Relaxed point defects in Co4Ir3 (Immm)

Each is one defect in a periodic cell, named by the atoms that it adds and removes. Nearby atoms may have rearranged, and its site needn't be the most stable one. Unless it was free, the lattice is the bulk crystal's, which may come from another functional.

One Co vacancy (Co63Ir48, net moment 2.6 μB), relaxed in r2SCAN:
111
Lattice="-5.3107 7.2127 0 0 14.4255 0 0 28.851 -18.3159" pbc="T T T"
Ir -2.655 32.457 -18.309
Ir -2.656 36.064 -18.314
Ir -2.655 39.67 -18.309
Ir -2.655 43.276 -18.314
Co -1.33 30.653 -16.985
Co -3.981 34.262 -16.985
Co -1.328 34.26 -16.986
Co -3.981 37.866 -16.985
Co -1.328 37.867 -16.986
Co -3.983 41.473 -16.986
Co -1.33 41.474 -16.985
Co -3.983 45.08 -16.986
Ir 0 25.243 -15.654
Ir 0 32.459 -15.654
Ir 0 36.064 -15.654
Ir -2.657 28.851 -15.646
Ir 0 28.851 -15.64
Ir -2.655 32.457 -15.636
Ir -2.654 36.064 -15.646
Ir -2.655 39.67 -15.636
Co -1.323 27.043 -14.383
Co -3.988 30.652 -14.377
Co -1.323 30.659 -14.383
Co -3.988 34.256 -14.383
Co -1.323 34.263 -14.377
Co -3.988 37.872 -14.383
Co -1.323 37.864 -14.377
Co -3.988 41.476 -14.377
Co 0 21.638 -13.094
Co 0 25.262 -13.088
Co -2.633 28.851 -13.083
Co 0 28.851 -13.1
Co 0 32.44 -13.088
Co -2.678 36.064 -13.083
Co -2.655 25.245 -13.044
Co -2.655 32.457 -13.044
Ir -1.321 23.439 -11.821
Ir -3.989 27.05 -11.821
Ir -1.319 27.078 -11.799
Ir -1.319 30.624 -11.799
Ir -3.989 30.652 -11.821
Ir -3.991 34.291 -11.799
Ir -1.321 34.263 -11.821
Ir -3.991 37.837 -11.799
Co 0 18.012 -10.488
Co -2.619 21.638 -10.482
Co 0 21.638 -10.477
Co -2.655 25.245 -10.495
Co 0 25.264 -10.488
Co -2.692 28.851 -10.482
Co -2.655 32.457 -10.495
Ir -1.326 19.832 -9.156
Ir -3.989 23.425 -9.178
Ir -1.326 23.444 -9.156
Ir -3.985 27.045 -9.156
Ir -1.321 27.064 -9.178
Ir -1.321 30.638 -9.178
Ir -3.985 30.657 -9.156
Ir -3.989 34.277 -9.178
Co 0 14.425 -7.879
Co -2.655 18.032 -7.856
Co -2.668 21.638 -7.85
Co -2.655 25.245 -7.856
Co -2.643 28.851 -7.85
Co 0 18.016 -7.839
Co 0 21.638 -7.83
Co 0 25.26 -7.839
Ir -1.327 12.629 -6.496
Ir -3.984 16.229 -6.499
Ir -1.327 16.222 -6.496
Ir -3.983 19.842 -6.496
Ir -1.327 19.834 -6.499
Ir -3.983 23.435 -6.496
Ir -1.327 23.442 -6.499
Ir -3.984 27.047 -6.499
Co 0 10.821 -5.231
Co -2.663 14.425 -5.228
Co 0 14.425 -5.22
Co -2.655 18.032 -5.235
Co 0 18.03 -5.231
Co -2.648 21.638 -5.228
Co 0 21.638 -5.229
Co -2.655 25.245 -5.235
Co -1.329 9.016 -3.934
Co -3.981 12.623 -3.934
Co -1.331 12.621 -3.933
Co -3.981 16.228 -3.934
Co -1.331 16.23 -3.933
Co -3.98 19.834 -3.933
Co -1.329 19.835 -3.934
Co -3.98 23.442 -3.933
Ir 0 7.213 -2.665
Ir -2.655 10.819 -2.662
Ir 0 10.819 -2.668
Ir -2.655 14.425 -2.663
Ir 0 14.425 -2.665
Ir -2.655 18.032 -2.662
Ir 0 18.032 -2.668
Ir -2.656 21.638 -2.663
Co -1.327 5.409 -1.326
Co -3.984 9.016 -1.325
Co -1.327 9.016 -1.326
Co -3.983 12.622 -1.326
Co -1.327 12.622 -1.325
Co -3.983 16.229 -1.326
Co -1.327 16.229 -1.325
Co -3.984 19.835 -1.325
Ir 0 0 0.002
Ir 0 3.606 0
Ir 0 7.213 0
Ir 0 10.82 0

One Ir vacancy (Co64Ir47, net moment 0.8 μB), relaxed in r2SCAN:
111
Lattice="-5.3107 7.2127 0 0 14.4255 0 0 28.851 -18.3159" pbc="T T T"
Ir 0 28.851 -18.256
Ir 0 32.445 -18.313
Ir -2.655 32.457 -18.3
Ir -2.658 36.064 -18.309
Ir -2.655 39.67 -18.3
Ir 0 39.683 -18.313
Ir -2.653 43.276 -18.309
Co -1.312 30.606 -16.963
Co -3.999 34.308 -16.963
Co -1.31 34.251 -16.984
Co -3.999 37.819 -16.963
Co -1.31 37.877 -16.984
Co -4.001 41.463 -16.984
Co -1.312 41.521 -16.963
Co -4.001 45.09 -16.984
Ir -2.646 28.851 -15.66
Ir -2.655 32.457 -15.659
Ir -2.665 36.064 -15.66
Ir -2.655 39.67 -15.659
Ir 0 25.295 -15.645
Ir 0 32.407 -15.645
Ir 0 36.064 -15.641
Co -1.323 27.09 -14.4
Co -1.323 30.612 -14.4
Co -4.009 30.677 -14.387
Co -1.302 34.238 -14.387
Co -3.988 34.303 -14.4
Co -3.988 37.825 -14.4
Co -1.302 37.89 -14.387
Co -4.009 41.45 -14.387
Co 0 28.851 -13.159
Co 0 21.638 -13.09
Co -2.655 25.245 -13.101
Co 0 25.257 -13.091
Co -2.667 28.851 -13.107
Co 0 32.445 -13.091
Co -2.655 32.457 -13.101
Co -2.643 36.064 -13.107
Ir -1.328 23.444 -11.829
Ir -3.983 27.045 -11.829
Ir -1.33 27.061 -11.83
Ir -1.33 30.641 -11.83
Ir -3.983 30.657 -11.829
Ir -3.981 34.274 -11.83
Ir -1.328 34.258 -11.829
Ir -3.981 37.853 -11.83
Co 0 18.027 -10.492
Co -2.651 21.638 -10.49
Co 0 21.638 -10.488
Co -2.655 25.245 -10.499
Co 0 25.249 -10.492
Co -2.66 28.851 -10.49
Co 0 28.851 -10.483
Co -2.655 32.457 -10.499
Ir -1.327 19.833 -9.162
Ir -3.982 23.441 -9.162
Ir -1.327 23.444 -9.162
Ir -3.984 27.045 -9.162
Ir -1.328 27.048 -9.162
Ir -3.984 30.657 -9.162
Ir -1.328 30.654 -9.162
Ir -3.982 34.261 -9.162
Co 0 14.425 -7.838
Co -2.655 18.032 -7.834
Co 0 18.028 -7.835
Co -2.655 21.638 -7.834
Co 0 21.638 -7.836
Co -2.655 25.245 -7.834
Co 0 25.249 -7.835
Co -2.656 28.851 -7.834
Ir -1.327 12.628 -6.494
Ir -3.983 16.232 -6.496
Ir -1.327 16.223 -6.494
Ir -3.983 19.84 -6.494
Ir -1.327 19.832 -6.496
Ir -3.983 23.436 -6.494
Ir -1.327 23.444 -6.496
Ir -3.983 27.045 -6.496
Co 0 10.824 -5.226
Co -2.66 14.425 -5.227
Co 0 14.425 -5.197
Co -2.655 18.032 -5.226
Co 0 18.027 -5.226
Co -2.651 21.638 -5.227
Co 0 21.638 -5.228
Co -2.655 25.245 -5.226
Co -1.323 9.018 -3.932
Co -3.988 12.62 -3.932
Co -1.324 12.629 -3.927
Co -3.988 16.231 -3.932
Co -1.324 16.222 -3.927
Co -3.987 19.842 -3.927
Co -1.323 19.833 -3.932
Co -3.987 23.435 -3.927
Ir 0 7.213 -2.664
Ir -2.655 10.819 -2.662
Ir 0 10.825 -2.663
Ir -2.659 14.425 -2.664
Ir -2.655 18.032 -2.662
Ir 0 18.026 -2.663
Ir -2.652 21.638 -2.664
Ir 0 14.425 -2.617
Co -1.327 5.405 -1.322
Co -3.967 9.022 -1.323
Co -1.327 9.02 -1.322
Co -3.984 12.618 -1.322
Co -1.344 12.616 -1.323
Co -3.984 16.233 -1.322
Co -1.344 16.235 -1.323
Co -3.967 19.829 -1.323
Ir 0 7.213 -0.005

Cu in place of one Co atom (Co63CuIr48, net moment 2.4 μB), relaxed in r2SCAN:
112
Lattice="-5.3107 7.2127 0 0 14.4255 0 0 28.851 -18.3159" pbc="T T T"
Ir -5.308 36.065 -18.312
Ir -5.309 43.278 -18.313
Co -1.325 30.654 -16.995
Co -3.982 34.262 -16.994
Co -1.328 34.264 -16.988
Co -3.981 37.867 -16.994
Co -1.328 37.866 -16.989
Co -3.978 41.476 -16.988
Co -1.325 41.475 -16.995
Co -3.978 45.079 -16.989
Ir -5.308 32.464 -15.657
Ir -2.653 32.458 -15.651
Ir -5.309 36.065 -15.672
Ir -5.308 39.666 -15.657
Ir -2.653 39.672 -15.651
Ir -2.651 28.852 -15.65
Ir -2.656 36.065 -15.649
Ir -5.309 43.278 -15.648
Co -1.342 27.033 -14.389
Co -3.981 30.657 -14.383
Co -1.343 30.672 -14.389
Co -3.964 34.245 -14.389
Co -1.325 34.26 -14.383
Co -3.962 37.885 -14.389
Co -1.325 37.87 -14.383
Co -3.982 41.473 -14.383
Co 0 21.639 -13.098
Co -2.653 25.246 -13.086
Co -2.671 28.852 -13.079
Co -5.309 32.47 -13.102
Co -2.654 32.459 -13.086
Cu -5.307 36.066 -13.101
Co -2.633 36.065 -13.078
Co -5.309 39.66 -13.102
Ir -1.32 23.445 -11.823
Ir -3.986 27.048 -11.823
Ir -1.336 27.032 -11.813
Ir -3.986 30.657 -11.823
Ir -1.336 30.673 -11.812
Ir -3.97 34.244 -11.811
Ir -1.32 34.259 -11.824
Ir -3.97 37.887 -11.811
Co -2.652 21.639 -10.488
Co -5.309 25.248 -10.474
Co -2.653 25.247 -10.499
Co -5.309 28.852 -10.48
Co -2.653 28.852 -10.487
Co -5.309 32.456 -10.474
Co -2.653 32.458 -10.499
Co -5.31 36.065 -10.463
Ir -1.327 16.227 -9.151
Ir -3.98 19.839 -9.151
Ir -1.327 19.836 -9.158
Ir -3.98 23.44 -9.152
Ir -1.327 23.444 -9.158
Ir -3.979 27.049 -9.158
Ir -1.327 27.052 -9.151
Ir -3.979 30.656 -9.158
Co -2.653 18.033 -7.833
Co -5.308 21.64 -7.822
Co -2.655 21.64 -7.832
Co -5.308 25.245 -7.829
Co -2.653 25.246 -7.833
Co -5.308 28.852 -7.833
Co -2.652 28.852 -7.832
Co -5.308 32.459 -7.829
Ir -1.326 12.622 -6.49
Ir -3.98 16.229 -6.495
Ir -1.326 16.232 -6.49
Ir -3.98 19.834 -6.489
Ir -1.326 19.838 -6.495
Ir -3.98 23.445 -6.489
Ir -1.326 23.442 -6.495
Ir -3.98 27.05 -6.495
Co -2.653 14.426 -5.221
Co -5.309 18.03 -5.226
Co -2.653 18.033 -5.222
Co -5.309 21.639 -5.225
Co -2.653 21.639 -5.221
Co -5.309 25.249 -5.226
Co -2.653 25.246 -5.222
Co -5.309 28.852 -5.226
Co -1.326 9.016 -3.932
Co -3.98 12.624 -3.932
Co -1.325 12.623 -3.93
Co -3.98 16.229 -3.932
Co -1.325 16.23 -3.929
Co -3.981 19.836 -3.929
Co -1.326 19.837 -3.932
Co -3.981 23.443 -3.93
Ir -2.653 10.82 -2.662
Ir -5.308 14.427 -2.663
Ir -2.653 14.427 -2.662
Ir -5.308 18.032 -2.664
Ir -2.653 18.033 -2.662
Ir -5.308 21.639 -2.662
Ir -2.653 21.639 -2.662
Ir -5.308 25.247 -2.664
Co -1.324 5.411 -1.326
Co -3.982 9.018 -1.325
Co -1.325 9.017 -1.326
Co -3.982 12.624 -1.326
Co -1.324 12.623 -1.325
Co -3.982 16.23 -1.326
Co -1.324 16.23 -1.325
Co -3.982 19.836 -1.325
Ir -2.653 3.608 0
Ir -2.652 7.214 0
Ir -5.308 10.822 -0.001
Ir -2.653 10.82 0
Ir -2.654 14.427 0
Ir -5.308 18.031 -0.001

Cu in place of one Ir atom (Co64CuIr47, net moment 0.9 μB), relaxed in r2SCAN:
112
Lattice="-5.3107 7.2127 0 0 14.4255 0 0 28.851 -18.3159" pbc="T T T"
Ir 0 28.852 -18.281
Ir -2.655 32.459 -18.306
Ir -2.653 36.064 -18.314
Ir -5.31 39.664 -18.312
Ir -2.655 39.672 -18.306
Ir 0 39.677 -18.312
Ir -2.657 43.277 -18.314
Co -1.332 30.639 -16.982
Co -3.981 34.278 -16.982
Co -1.316 34.26 -16.985
Co -3.979 37.851 -16.982
Co -1.32 37.87 -16.985
Co -3.995 41.473 -16.986
Co -1.33 41.49 -16.982
Co -3.992 45.083 -16.986
Ir -2.635 28.851 -15.655
Ir -2.654 32.459 -15.657
Cu -5.31 36.065 -15.653
Ir -2.674 36.064 -15.655
Ir -2.655 39.672 -15.657
Ir -5.31 32.482 -15.646
Ir 0 36.066 -15.644
Ir -5.31 39.645 -15.646
Co -1.329 27.06 -14.383
Co -1.33 30.644 -14.382
Co -3.995 30.666 -14.385
Co -3.981 34.272 -14.382
Co -1.312 34.25 -14.386
Co -3.979 37.857 -14.383
Co -1.314 37.879 -14.385
Co -3.997 41.464 -14.386
Co -2.654 25.245 -13.096
Co -5.309 28.853 -13.088
Co -2.667 28.852 -13.097
Co -5.308 32.467 -13.089
Co -2.654 32.459 -13.096
Co -5.308 36.065 -13.117
Co -2.641 36.065 -13.097
Co -5.308 39.663 -13.089
Ir -1.325 23.445 -11.825
Ir -3.98 27.046 -11.825
Ir -1.327 27.058 -11.824
Ir -1.328 30.646 -11.824
Ir -3.98 30.658 -11.825
Ir -3.978 34.27 -11.823
Ir -1.325 34.259 -11.825
Ir -3.978 37.86 -11.824
Co -2.65 21.64 -10.488
Co -5.308 25.242 -10.487
Co -2.651 25.246 -10.49
Co -5.307 28.852 -10.486
Co -2.655 28.852 -10.488
Co -5.308 32.462 -10.487
Co -2.651 32.459 -10.49
Co -5.307 36.065 -10.482
Ir -1.324 16.23 -9.159
Ir -3.979 19.837 -9.159
Ir -1.323 19.835 -9.159
Ir -3.979 23.443 -9.159
Ir -1.323 23.444 -9.159
Ir -3.98 27.047 -9.159
Ir -1.324 27.05 -9.159
Ir -3.98 30.657 -9.159
Co -2.651 18.033 -7.832
Co -5.306 21.64 -7.835
Co -2.651 21.64 -7.832
Co -5.307 25.243 -7.833
Co -2.651 25.246 -7.832
Co -5.306 28.853 -7.834
Co -2.651 28.852 -7.832
Co -5.307 32.462 -7.833
Ir -1.324 12.628 -6.493
Ir -3.98 16.232 -6.495
Ir -1.324 16.226 -6.493
Ir -3.979 19.84 -6.493
Ir -1.323 19.834 -6.495
Ir -3.979 23.439 -6.493
Ir -1.323 23.445 -6.495
Ir -3.98 27.047 -6.495
Co -2.655 14.427 -5.226
Co -5.307 18.037 -5.224
Co -2.651 18.033 -5.225
Co -5.307 21.64 -5.206
Co -2.647 21.64 -5.226
Co -5.307 25.243 -5.224
Co -2.651 25.246 -5.225
Co -5.307 28.853 -5.227
Co -1.321 9.019 -3.932
Co -3.984 12.622 -3.932
Co -1.322 12.627 -3.929
Co -3.984 16.232 -3.932
Co -1.322 16.226 -3.929
Co -3.984 19.84 -3.929
Co -1.321 19.835 -3.932
Co -3.983 23.439 -3.929
Ir -2.653 10.821 -2.663
Ir -5.309 14.427 -2.664
Ir -2.654 14.427 -2.665
Ir -5.309 18.037 -2.662
Ir -2.653 18.033 -2.663
Ir -2.652 21.639 -2.665
Ir -5.309 25.242 -2.662
Ir -5.309 21.64 -2.637
Co -1.326 5.409 -1.324
Co -3.972 9.021 -1.324
Co -1.327 9.019 -1.324
Co -3.982 12.622 -1.324
Co -1.336 12.619 -1.324
Co -3.981 16.232 -1.324
Co -1.336 16.234 -1.324
Co -3.973 19.832 -1.324
Ir 0 7.215 -0.004

Al in place of one Co atom (AlCo63Ir48, net moment 3.3 μB), relaxed in r2SCAN:
112
Lattice="-5.3107 7.2127 0 0 14.4255 0 0 28.851 -18.3159" pbc="T T T"
Co -1.329 30.657 -16.993
Co -3.974 34.261 -16.993
Co -1.328 34.262 -16.991
Co -3.977 37.869 -16.993
Co -1.326 37.869 -16.991
Co -3.978 41.474 -16.99
Co -1.332 41.473 -16.993
Co -3.98 45.082 -16.99
Ir -2.655 28.853 -15.651
Ir -5.308 32.455 -15.658
Ir -5.309 36.064 -15.671
Ir -2.652 36.066 -15.65
Ir -5.308 39.677 -15.658
Ir -5.309 43.277 -15.657
Ir -2.653 32.458 -15.649
Ir -2.653 39.671 -15.649
Co -1.318 27.049 -14.394
Co -3.987 30.651 -14.384
Co -1.316 30.656 -14.394
Co -3.989 34.262 -14.394
Co -1.32 34.266 -14.383
Co -3.99 37.868 -14.394
Co -1.319 37.865 -14.384
Co -3.986 41.479 -14.383
Co -5.308 36.064 -13.165
Co -2.654 25.247 -13.089
Co -5.309 28.852 -13.093
Co -2.645 28.852 -13.09
Co -5.308 32.471 -13.1
Co -2.655 32.458 -13.089
Co -2.661 36.065 -13.089
Co -5.308 39.659 -13.1
Ir -1.323 23.45 -11.822
Ir -3.984 27.043 -11.823
Ir -1.338 27.045 -11.834
Ir -3.984 30.661 -11.823
Ir -1.338 30.659 -11.834
Ir -3.969 34.259 -11.835
Ir -1.323 34.254 -11.822
Ir -3.969 37.871 -11.835
Co -2.572 21.639 -10.485
Co -5.306 25.225 -10.483
Co -2.656 25.245 -10.496
Co -5.309 28.852 -10.475
Co -2.732 28.852 -10.484
Co -5.307 32.479 -10.484
Co -2.655 32.459 -10.496
Al -5.31 36.065 -10.476
Ir -1.338 16.238 -9.151
Ir -3.968 19.832 -9.151
Ir -1.322 19.821 -9.154
Ir -3.968 23.446 -9.151
Ir -1.322 23.457 -9.155
Ir -3.984 27.037 -9.154
Ir -1.338 27.041 -9.151
Ir -3.984 30.668 -9.154
Co -0.003 14.426 -7.81
Co -2.655 18.033 -7.803
Co -2.646 21.639 -7.832
Co -0.001 21.639 -7.831
Co -5.305 25.232 -7.826
Co -2.656 25.246 -7.802
Co -2.653 28.852 -7.831
Co -5.306 32.473 -7.826
Ir -1.327 12.625 -6.482
Ir -3.982 16.23 -6.491
Ir -1.327 16.227 -6.483
Ir -3.98 19.844 -6.483
Ir -1.324 19.832 -6.491
Ir -3.98 23.434 -6.484
Ir -1.324 23.447 -6.491
Ir -3.982 27.049 -6.491
Co -2.659 14.427 -5.219
Co 0 14.426 -5.212
Co -5.306 18.032 -5.219
Co -2.655 18.034 -5.219
Co -2.644 21.64 -5.218
Co 0 21.64 -5.224
Co -5.306 25.246 -5.219
Co -2.656 25.245 -5.219
Co -1.324 9.017 -3.928
Co -3.981 12.624 -3.929
Co -1.327 12.622 -3.925
Co -3.982 16.23 -3.929
Co -1.326 16.232 -3.925
Co -3.979 19.836 -3.925
Co -1.324 19.837 -3.928
Co -3.98 23.444 -3.925
Ir -2.653 10.82 -2.66
Ir -5.308 14.427 -2.661
Ir -2.652 14.427 -2.661
Ir -5.308 18.032 -2.66
Ir -2.653 18.033 -2.66
Ir -5.309 21.639 -2.664
Ir -2.653 21.64 -2.66
Ir -5.308 25.248 -2.66
Co -1.326 5.411 -1.325
Co -3.983 9.017 -1.325
Co -1.324 9.017 -1.324
Co -3.98 12.624 -1.324
Co -1.325 12.624 -1.325
Co -3.982 16.23 -1.324
Co -1.323 16.23 -1.325
Co -3.981 19.837 -1.325
Ir -2.653 3.607 0.001
Ir -2.653 7.215 0.001
Ir -5.308 10.822 0
Ir -2.653 10.82 0.001
Ir -5.308 14.426 0
Ir -2.653 14.427 0.001
Ir -5.308 18.033 0
Ir -5.308 21.639 -0.007

Al in place of one Ir atom (AlCo64Ir47), relaxed in r2SCAN:
112
Lattice="-5.3107 7.2127 0 0 14.4255 0 0 28.851 -18.3159" pbc="T T T"
Co -1.362 30.679 -16.967
Co -3.949 34.239 -16.968
Co -1.319 34.259 -16.989
Co -3.947 37.892 -16.967
Co -1.32 37.871 -16.989
Co -3.99 41.471 -16.99
Co -1.361 41.451 -16.968
Co -3.989 45.083 -16.989
Ir -2.654 28.851 -15.659
Ir -5.31 32.479 -15.651
Ir -5.31 36.066 -15.691
Ir -2.655 36.064 -15.659
Ir -5.31 39.649 -15.651
Ir -5.31 43.278 -15.657
Ir -2.655 32.46 -15.643
Ir -2.654 39.672 -15.643
Co -1.325 27.055 -14.376
Co -1.327 30.65 -14.376
Co -3.985 30.653 -14.382
Co -3.982 34.268 -14.376
Co -1.322 34.263 -14.382
Co -3.98 37.863 -14.375
Co -1.323 37.866 -14.382
Co -3.986 41.476 -14.382
Co -2.652 25.246 -13.089
Co -5.307 28.852 -13.088
Co -2.67 28.852 -13.092
Co -5.307 32.466 -13.089
Co -2.652 32.459 -13.089
Co -5.307 36.065 -13.116
Co -2.634 36.065 -13.092
Co -5.307 39.665 -13.089
Ir -1.322 23.446 -11.821
Ir -3.981 27.046 -11.821
Ir -1.325 27.058 -11.821
Ir -1.325 30.647 -11.821
Ir -3.981 30.659 -11.821
Ir -3.978 34.27 -11.821
Ir -1.322 34.259 -11.821
Ir -3.978 37.86 -11.821
Co -2.65 21.64 -10.486
Co -5.307 25.242 -10.484
Co -2.652 25.246 -10.489
Co -5.307 28.853 -10.479
Co -2.653 28.852 -10.485
Co -5.307 32.463 -10.484
Co -2.652 32.459 -10.489
Co -5.307 36.065 -10.477
Ir -1.324 16.231 -9.157
Ir -3.979 19.836 -9.157
Ir -1.324 19.833 -9.157
Ir -3.979 23.443 -9.157
Ir -1.324 23.446 -9.157
Ir -3.98 27.046 -9.157
Ir -1.324 27.049 -9.157
Ir -3.979 30.659 -9.157
Co -2.652 18.033 -7.826
Co -5.307 21.64 -7.837
Co -2.65 21.64 -7.829
Co -5.307 25.242 -7.831
Co -2.652 25.246 -7.825
Co -5.307 28.853 -7.835
Co -2.653 28.852 -7.829
Co -5.307 32.463 -7.831
Ir -1.325 12.632 -6.493
Ir -3.981 16.233 -6.493
Ir -1.326 16.221 -6.493
Ir -3.978 19.845 -6.493
Ir -1.322 19.833 -6.493
Ir -3.978 23.434 -6.493
Ir -1.323 23.446 -6.493
Ir -3.981 27.046 -6.493
Co -2.67 14.427 -5.222
Co -5.308 18.04 -5.225
Co -2.652 18.034 -5.225
Co -5.308 21.64 -5.199
Co -2.635 21.639 -5.222
Co -5.308 25.239 -5.225
Co -2.652 25.246 -5.225
Co -5.308 28.852 -5.226
Co -1.323 9.015 -3.932
Co -3.987 12.625 -3.933
Co -1.325 12.629 -3.937
Co -3.985 16.228 -3.932
Co -1.327 16.224 -3.939
Co -3.983 19.842 -3.938
Co -1.321 19.838 -3.932
Co -3.981 23.437 -3.939
Ir -2.654 10.821 -2.671
Ir -5.31 14.426 -2.657
Ir -2.654 14.426 -2.656
Ir -2.655 18.034 -2.671
Ir -5.31 18.053 -2.664
Ir -2.655 21.639 -2.655
Ir -5.31 25.224 -2.664
Ir -5.31 21.641 -2.623
Co -1.319 5.408 -1.325
Co -3.948 9.041 -1.348
Co -1.32 9.019 -1.325
Co -3.99 12.621 -1.324
Co -1.36 12.599 -1.347
Co -3.989 16.232 -1.325
Co -1.362 16.254 -1.348
Co -3.95 19.813 -1.347
Al 0 0.003 0.001
Ir -2.655 3.608 0.001
Ir -2.68 7.214 0.001
Ir 0 7.214 0.001
Ir -5.31 10.785 0.001
Ir -2.655 10.82 0.001
Ir -2.63 14.427 0.001
Ir -5.31 18.065 0.001

Ge in place of one Co atom (Co63GeIr48, net moment 4.2 μB), relaxed in r2SCAN:
112
Lattice="-5.3107 7.2127 0 0 14.4255 0 0 28.851 -18.3159" pbc="T T T"
Ir 0 28.851 -18.291
Co -1.322 30.645 -16.991
Co -3.988 34.27 -16.991
Co -1.322 34.262 -16.994
Co -3.988 37.857 -16.991
Co -1.322 37.865 -16.994
Co -3.989 41.475 -16.994
Co -1.322 41.483 -16.991
Co -3.989 45.078 -16.994
Ir 0 25.256 -15.666
Ir -2.66 28.851 -15.653
Ir 0 32.446 -15.666
Ir -2.655 32.457 -15.667
Ir -2.651 36.064 -15.653
Ir -2.655 39.67 -15.667
Ir 0 28.851 -15.589
Ir 0 36.064 -15.648
Co -1.39 26.997 -14.412
Co -3.993 30.665 -14.386
Co -1.39 30.705 -14.412
Co -3.921 34.209 -14.412
Co -1.318 34.25 -14.386
Co -3.921 37.918 -14.412
Co -1.318 37.878 -14.386
Co -3.993 41.463 -14.386
Co 0 21.638 -13.089
Co -2.655 25.245 -13.092
Co 0 25.269 -13.1
Co -2.773 28.851 -13.107
Ge 0 28.851 -13.055
Co 0 32.433 -13.1
Co -2.655 32.457 -13.092
Co -2.538 36.064 -13.107
Ir -1.321 23.459 -11.822
Ir -3.99 27.031 -11.822
Ir -1.352 27.059 -11.823
Ir -1.352 30.643 -11.823
Ir -3.99 30.671 -11.822
Ir -1.321 34.243 -11.822
Ir -3.959 34.272 -11.823
Ir -3.959 37.856 -11.823
Co 0 18.013 -10.484
Co -2.646 21.638 -10.485
Co 0 21.638 -10.482
Co -2.655 25.245 -10.495
Co 0 25.263 -10.484
Co -2.664 28.851 -10.485
Co -2.655 32.457 -10.495
Co 0 28.851 -10.399
Ir -1.329 16.233 -9.151
Ir -3.982 19.831 -9.151
Ir -1.326 19.826 -9.159
Ir -3.982 23.446 -9.151
Ir -1.326 23.45 -9.159
Ir -3.984 27.039 -9.159
Ir -1.329 27.043 -9.151
Ir -3.984 30.663 -9.159
Co 0 14.425 -7.824
Co -2.655 18.032 -7.827
Co 0 18.03 -7.828
Co -2.652 21.638 -7.834
Co 0 21.638 -7.839
Co -2.655 25.245 -7.827
Co 0 25.246 -7.828
Co -2.659 28.851 -7.834
Ir -1.329 12.623 -6.49
Ir -3.983 16.228 -6.495
Ir -1.329 16.228 -6.49
Ir -3.982 19.836 -6.49
Ir -1.328 19.836 -6.495
Ir -3.982 23.44 -6.49
Ir -1.328 23.441 -6.495
Ir -3.983 27.048 -6.495
Co 0 10.82 -5.227
Co -2.655 14.425 -5.224
Co 0 14.425 -5.213
Co -2.655 18.032 -5.222
Co 0 18.031 -5.227
Co -2.655 21.638 -5.224
Co 0 21.638 -5.227
Co -2.655 25.245 -5.222
Co -1.327 9.016 -3.933
Co -3.984 12.623 -3.933
Co -1.327 12.624 -3.929
Co -3.984 16.228 -3.933
Co -1.327 16.227 -3.929
Co -3.984 19.837 -3.929
Co -1.327 19.835 -3.933
Co -3.984 23.44 -3.929
Ir 0 7.213 -2.662
Ir -2.655 10.819 -2.665
Ir 0 10.82 -2.666
Ir -2.655 14.425 -2.665
Ir -2.655 18.032 -2.665
Ir 0 18.031 -2.666
Ir -2.656 21.638 -2.665
Ir 0 14.425 -2.649
Co -1.327 5.408 -1.327
Co -3.981 9.017 -1.324
Co -1.327 9.017 -1.327
Co -3.984 12.621 -1.327
Co -1.329 12.621 -1.324
Co -3.984 16.23 -1.327
Co -1.329 16.23 -1.324
Co -3.981 19.834 -1.324
Ir 0 3.605 -0.004
Ir -2.654 7.213 -0.001
Ir 0 7.213 0
Ir -2.655 10.819 -0.004
Ir 0 10.82 -0.004
Ir -2.656 14.425 -0.001
Ir -2.655 18.032 -0.004
